Relaxed structures from a DFT study of Ni(CH2CHCH) adsorbed on Ni-terminated δ-Ni2Si(100) (axes b < a < c)

They can include metastable forms and reference structures, such as a clean host or a free molecule. Learned potentials proposed many of the starting structures, and made any amorphous part.

A slab (C3H4Ni49Si24), relaxed in rev-vdW-DF2 with the first 32 atoms held:
80
Lattice="10.2355 0 0 -0.551 10.2207 0 0 0 22.5" pbc="T T F"
Ni 0.311 1.679 6
Ni 7.85 4.234 6
Ni 5.154 6.789 6
Ni 2.457 9.344 6
Ni 4.737 0.949 6.646
Ni 2.041 3.504 6.646
Ni 9.58 6.059 6.646
Ni 6.883 8.614 6.646
Si 9.008 0.055 6.872
Si 6.311 2.61 6.872
Si 3.615 5.165 6.872
Si 0.918 7.72 6.872
Si 2.542 1.332 7.232
Si -0.155 3.887 7.232
Si 7.384 6.443 7.232
Si 4.687 8.998 7.232
Ni 8.507 2.226 7.459
Ni 5.81 4.782 7.459
Ni 3.114 7.337 7.459
Ni 0.417 9.892 7.459
Ni 6.777 0.401 8.104
Ni 4.081 2.956 8.104
Ni 1.384 5.511 8.104
Ni 8.923 8.067 8.104
Ni 0.762 2.154 8.508
Ni 8.3 4.709 8.508
Ni 5.604 7.264 8.508
Ni 2.907 9.819 8.508
Ni 9.268 0.329 9.154
Ni 6.571 2.884 9.154
Ni 3.874 5.439 9.154
Ni 1.178 7.994 9.154
Si 7.133 8.882 9.283
Si 4.99 1.225 9.357
Si 2.312 3.788 9.384
Si 9.845 6.329 9.367
Si 8.739 2.475 9.788
Si 6.033 5.003 9.782
Si 3.323 7.569 9.792
Si 0.646 10.133 9.793
Ni 2.769 1.585 9.935
Ni 0.094 4.134 9.937
Ni 7.628 6.687 9.921
Ni 4.91 9.249 9.924
Ni 4.512 3.356 10.538
Ni 7.177 0.857 10.554
Ni 1.777 5.982 10.559
Ni 9.354 8.495 10.56
Ni 5.178 6.809 10.925
Ni 7.902 4.301 11.049
Ni 0.376 1.741 11.056
Ni 2.493 9.369 11.052
Ni 6.866 8.606 11.472
Ni 4.715 0.906 11.595
Ni 2.075 3.537 11.626
Ni 9.546 6.051 11.612
Si 8.96 0.01 12.113
Ni 8.488 2.218 12.206
Si 6.247 2.51 12.249
Ni 5.774 4.719 12.197
Ni 0.389 9.86 12.236
Si 2.527 1.323 12.26
Si -0.147 3.885 12.264
Si 7.343 6.429 12.256
Ni 3.098 7.295 12.266
Si 0.847 7.651 12.268
Si 4.666 8.964 12.272
Si 3.604 5.142 12.635
Ni 6.773 0.284 12.949
Ni 4.066 2.908 12.925
Ni 1.351 5.492 12.942
Ni 8.792 8.061 12.987
Ni 5.411 7.003 13.331
C 7.371 7.272 14.176
C 6.169 9.537 14.685
H 7.649 6.389 14.775
C 6.362 8.08 14.803
H 7.084 10.107 14.953
H 5.312 9.887 15.275
H 5.95 7.66 15.737

A slab (C3H4Ni49Si24), relaxed in rev-vdW-DF2 with the first 32 atoms held:
80
Lattice="10.2355 0 0 -0.551 10.2207 0 0 0 22.5" pbc="T T F"
Ni 0.311 1.679 6
Ni 7.85 4.234 6
Ni 5.154 6.789 6
Ni 2.457 9.344 6
Ni 4.737 0.949 6.646
Ni 2.041 3.504 6.646
Ni 9.58 6.059 6.646
Ni 6.883 8.614 6.646
Si 9.008 0.055 6.872
Si 6.311 2.61 6.872
Si 3.615 5.165 6.872
Si 0.918 7.72 6.872
Si 2.542 1.332 7.232
Si -0.155 3.887 7.232
Si 7.384 6.443 7.232
Si 4.687 8.998 7.232
Ni 8.507 2.226 7.459
Ni 5.81 4.782 7.459
Ni 3.114 7.337 7.459
Ni 0.417 9.892 7.459
Ni 6.777 0.401 8.104
Ni 4.081 2.956 8.104
Ni 1.384 5.511 8.104
Ni 8.923 8.067 8.104
Ni 0.762 2.154 8.508
Ni 8.3 4.709 8.508
Ni 5.604 7.264 8.508
Ni 2.907 9.819 8.508
Ni 9.268 0.329 9.154
Ni 6.571 2.884 9.154
Ni 3.874 5.439 9.154
Ni 1.178 7.994 9.154
Si 4.988 1.231 9.336
Si 9.853 6.326 9.344
Si 7.136 8.884 9.261
Si 2.303 3.786 9.366
Si 8.735 2.466 9.789
Si 6.025 5.013 9.796
Si 3.328 7.567 9.795
Si 0.648 10.121 9.799
Ni 2.765 1.582 9.922
Ni 0.082 4.128 9.931
Ni 7.631 6.686 9.879
Ni 4.913 9.254 9.898
Ni 7.174 0.86 10.553
Ni 4.499 3.388 10.553
Ni 1.797 5.962 10.562
Ni 9.357 8.478 10.577
Ni 7.86 4.266 11.047
Ni 5.184 6.833 10.99
Ni 0.342 1.701 11.059
Ni 2.511 9.364 11.07
Ni 6.882 8.635 11.443
Ni 4.723 0.927 11.566
Ni 2.017 3.482 11.596
Ni 9.564 6.036 11.581
Si 8.964 0.01 12.144
Si 2.526 1.305 12.247
Ni 8.458 2.198 12.233
Si 6.23 2.558 12.246
Si 7.393 6.353 12.16
Si 4.66 8.991 12.213
Ni 0.401 9.842 12.24
Si -0.186 3.862 12.256
Ni 5.734 4.775 12.262
Ni 3.108 7.278 12.281
Si 0.841 7.628 12.308
Si 3.515 5.071 12.429
Ni 4.037 2.893 12.92
Ni 1.32 5.457 12.936
Ni 8.781 8.044 12.944
Ni 6.756 0.322 12.974
Ni 5.788 7.355 13.371
C 5.412 9.331 14.283
H 8.159 8.522 14.509
C 7.344 7.752 14.726
H 4.444 9.623 14.72
C 6.084 8.345 15.068
H 7.696 6.93 15.353
H 5.579 7.968 15.967

A slab (C3H4Ni49Si24), relaxed in rev-vdW-DF2 with the first 32 atoms held:
80
Lattice="10.2355 0 0 -0.551 10.2207 0 0 0 22.5" pbc="T T F"
Ni 0.311 1.679 6
Ni 7.85 4.234 6
Ni 5.154 6.789 6
Ni 2.457 9.344 6
Ni 4.737 0.949 6.646
Ni 2.041 3.504 6.646
Ni 9.58 6.059 6.646
Ni 6.883 8.614 6.646
Si 9.008 0.055 6.872
Si 6.311 2.61 6.872
Si 3.615 5.165 6.872
Si 0.918 7.72 6.872
Si 2.542 1.332 7.232
Si -0.155 3.887 7.232
Si 7.384 6.443 7.232
Si 4.687 8.998 7.232
Ni 8.507 2.226 7.459
Ni 5.81 4.782 7.459
Ni 3.114 7.337 7.459
Ni 0.417 9.892 7.459
Ni 6.777 0.401 8.104
Ni 4.081 2.956 8.104
Ni 1.384 5.511 8.104
Ni 8.923 8.067 8.104
Ni 0.762 2.154 8.508
Ni 8.3 4.709 8.508
Ni 5.604 7.264 8.508
Ni 2.907 9.819 8.508
Ni 9.268 0.329 9.154
Ni 6.571 2.884 9.154
Ni 3.874 5.439 9.154
Ni 1.178 7.994 9.154
Si 9.845 6.327 9.348
Si 7.134 8.884 9.293
Si 4.993 1.228 9.362
Si 2.31 3.783 9.375
Si 8.74 2.471 9.793
Si 6.036 5.008 9.787
Si 3.324 7.576 9.788
Si 0.645 10.133 9.791
Ni 2.779 1.581 9.942
Ni 0.091 4.135 9.933
Ni 7.626 6.685 9.924
Ni 4.906 9.252 9.932
Ni 7.175 0.86 10.542
Ni 4.509 3.387 10.548
Ni 1.796 5.97 10.556
Ni 9.355 8.489 10.578
Ni 5.166 6.814 10.916
Ni 0.374 1.733 11.057
Ni 7.895 4.288 11.057
Ni 2.498 9.383 11.054
Ni 6.856 8.595 11.479
Ni 4.751 0.917 11.608
Ni 2.065 3.516 11.615
Ni 9.572 6.048 11.586
Si 8.413 10.214 12.126
Ni 8.499 2.212 12.219
Ni 5.779 4.767 12.227
Si 2.547 1.324 12.267
Si 6.258 2.546 12.256
Si -0.148 3.883 12.26
Si 7.411 6.42 12.261
Ni 3.126 7.297 12.259
Si 0.876 7.657 12.254
Si 4.662 8.997 12.284
Ni 0.403 9.871 12.253
Si 3.583 5.12 12.516
Ni 4.073 2.914 12.932
Ni 1.354 5.49 12.932
Ni 6.843 0.325 12.966
Ni 8.881 8.059 12.991
Ni 5.585 7.152 13.31
C 7.306 7.329 14.254
C 7.154 9.902 14.637
C 7.826 8.587 14.704
H 7.699 6.471 14.823
H 8.306 0.471 15.107
H 6.136 9.882 15.079
H 8.587 8.522 15.499

A slab (C3H4Ni49Si24), relaxed in rev-vdW-DF2 with the first 32 atoms held:
80
Lattice="10.2355 0 0 -0.551 10.2207 0 0 0 22.5" pbc="T T F"
Ni 0.311 1.679 6
Ni 7.85 4.234 6
Ni 5.154 6.789 6
Ni 2.457 9.344 6
Ni 4.737 0.949 6.646
Ni 2.041 3.504 6.646
Ni 9.58 6.059 6.646
Ni 6.883 8.614 6.646
Si 9.008 0.055 6.872
Si 6.311 2.61 6.872
Si 3.615 5.165 6.872
Si 0.918 7.72 6.872
Si 2.542 1.332 7.232
Si -0.155 3.887 7.232
Si 7.384 6.443 7.232
Si 4.687 8.998 7.232
Ni 8.507 2.226 7.459
Ni 5.81 4.782 7.459
Ni 3.114 7.337 7.459
Ni 0.417 9.892 7.459
Ni 6.777 0.401 8.104
Ni 4.081 2.956 8.104
Ni 1.384 5.511 8.104
Ni 8.923 8.067 8.104
Ni 0.762 2.154 8.508
Ni 8.3 4.709 8.508
Ni 5.604 7.264 8.508
Ni 2.907 9.819 8.508
Ni 9.268 0.329 9.154
Ni 6.571 2.884 9.154
Ni 3.874 5.439 9.154
Ni 1.178 7.994 9.154
Si 9.847 6.33 9.343
Si 7.134 8.89 9.316
Si 4.991 1.225 9.356
Si 2.313 3.784 9.39
Si 8.74 2.474 9.79
Si 6.027 5.009 9.781
Si 3.329 7.564 9.796
Si 0.639 10.131 9.796
Ni 2.768 1.578 9.94
Ni 0.092 4.131 9.928
Ni 7.63 6.695 9.906
Ni 4.908 9.251 9.928
Ni 7.194 0.853 10.524
Ni 4.509 3.356 10.537
Ni 1.78 5.969 10.554
Ni 9.336 8.508 10.571
Ni 5.202 6.84 10.95
Ni 0.366 1.734 11.06
Ni 7.879 4.296 11.055
Ni 2.488 9.351 11.054
Ni 6.871 8.613 11.528
Ni 4.699 0.91 11.595
Ni 2.058 3.522 11.632
Ni 9.554 6.051 11.573
Ni 8.484 2.213 12.211
Si 6.239 2.553 12.243
Si -0.166 3.886 12.25
Ni 5.728 4.745 12.191
Si 7.347 6.403 12.212
Si 0.87 7.652 12.225
Ni 0.378 9.853 12.234
Si 8.396 10.215 12.229
Si 2.515 1.311 12.266
Ni 3.114 7.269 12.26
Si 4.657 8.982 12.281
Si 3.559 5.103 12.647
Ni 6.755 0.391 12.869
Ni 4.055 2.892 12.939
Ni 1.325 5.493 12.936
Ni 8.843 7.996 13.008
Ni 5.388 7.026 13.377
C 7.528 7.065 14.155
H 7.751 6.099 14.641
C 6.487 7.827 14.841
H 6.521 8.922 14.81
C 5.388 7.198 15.445
H 5.429 6.138 15.712
H 4.615 7.795 15.931

A slab (C3H4Ni49Si24), relaxed in rev-vdW-DF2 with the first 32 atoms held:
80
Lattice="10.2355 0 0 -0.551 10.2207 0 0 0 22.5" pbc="T T F"
Ni 0.311 1.679 6
Ni 7.85 4.234 6
Ni 5.154 6.789 6
Ni 2.457 9.344 6
Ni 4.737 0.949 6.646
Ni 2.041 3.504 6.646
Ni 9.58 6.059 6.646
Ni 6.883 8.614 6.646
Si 9.008 0.055 6.872
Si 6.311 2.61 6.872
Si 3.615 5.165 6.872
Si 0.918 7.72 6.872
Si 2.542 1.332 7.232
Si -0.155 3.887 7.232
Si 7.384 6.443 7.232
Si 4.687 8.998 7.232
Ni 8.507 2.226 7.459
Ni 5.81 4.782 7.459
Ni 3.114 7.337 7.459
Ni 0.417 9.892 7.459
Ni 6.777 0.401 8.104
Ni 4.081 2.956 8.104
Ni 1.384 5.511 8.104
Ni 8.923 8.067 8.104
Ni 0.762 2.154 8.508
Ni 8.3 4.709 8.508
Ni 5.604 7.264 8.508
Ni 2.907 9.819 8.508
Ni 9.268 0.329 9.154
Ni 6.571 2.884 9.154
Ni 3.874 5.439 9.154
Ni 1.178 7.994 9.154
Si 4.989 1.237 9.344
Si 9.848 6.325 9.338
Si 7.139 8.881 9.259
Si 2.308 3.782 9.366
Si 8.723 2.469 9.799
Si 6.028 5.008 9.796
Si 3.334 7.564 9.796
Si 0.644 10.133 9.789
Ni 2.769 1.582 9.931
Ni 0.083 4.124 9.922
Ni 7.628 6.682 9.898
Ni 4.917 9.257 9.878
Ni 7.165 0.858 10.578
Ni 4.508 3.394 10.562
Ni 1.793 5.953 10.553
Ni 9.36 8.486 10.553
Ni 5.195 6.822 10.993
Ni 2.488 9.357 11.046
Ni 0.332 1.711 11.059
Ni 7.866 4.289 11.069
Ni 6.905 8.616 11.439
Ni 4.715 0.933 11.581
Ni 2.02 3.48 11.596
Ni 9.558 6.044 11.568
Si 8.966 0.01 12.142
Ni 8.457 2.209 12.24
Si -0.182 3.87 12.248
Si 7.378 6.417 12.214
Si 0.869 7.636 12.248
Si 4.596 9.002 12.158
Ni 0.392 9.842 12.233
Si 2.518 1.3 12.256
Si 6.223 2.528 12.308
Ni 5.752 4.774 12.283
Ni 3.11 7.261 12.263
Si 3.526 5.062 12.426
Ni 6.763 0.256 12.946
Ni 4.029 2.891 12.936
Ni 1.323 5.464 12.921
Ni 8.842 8.045 12.974
Ni 5.694 7.468 13.374
C 7.68 7.205 14.295
H 6.729 9.904 14.512
H 8.022 6.256 14.735
C 6 9.051 14.726
C 6.658 7.826 15.075
H 5.159 9.361 15.35
H 6.305 7.304 15.975
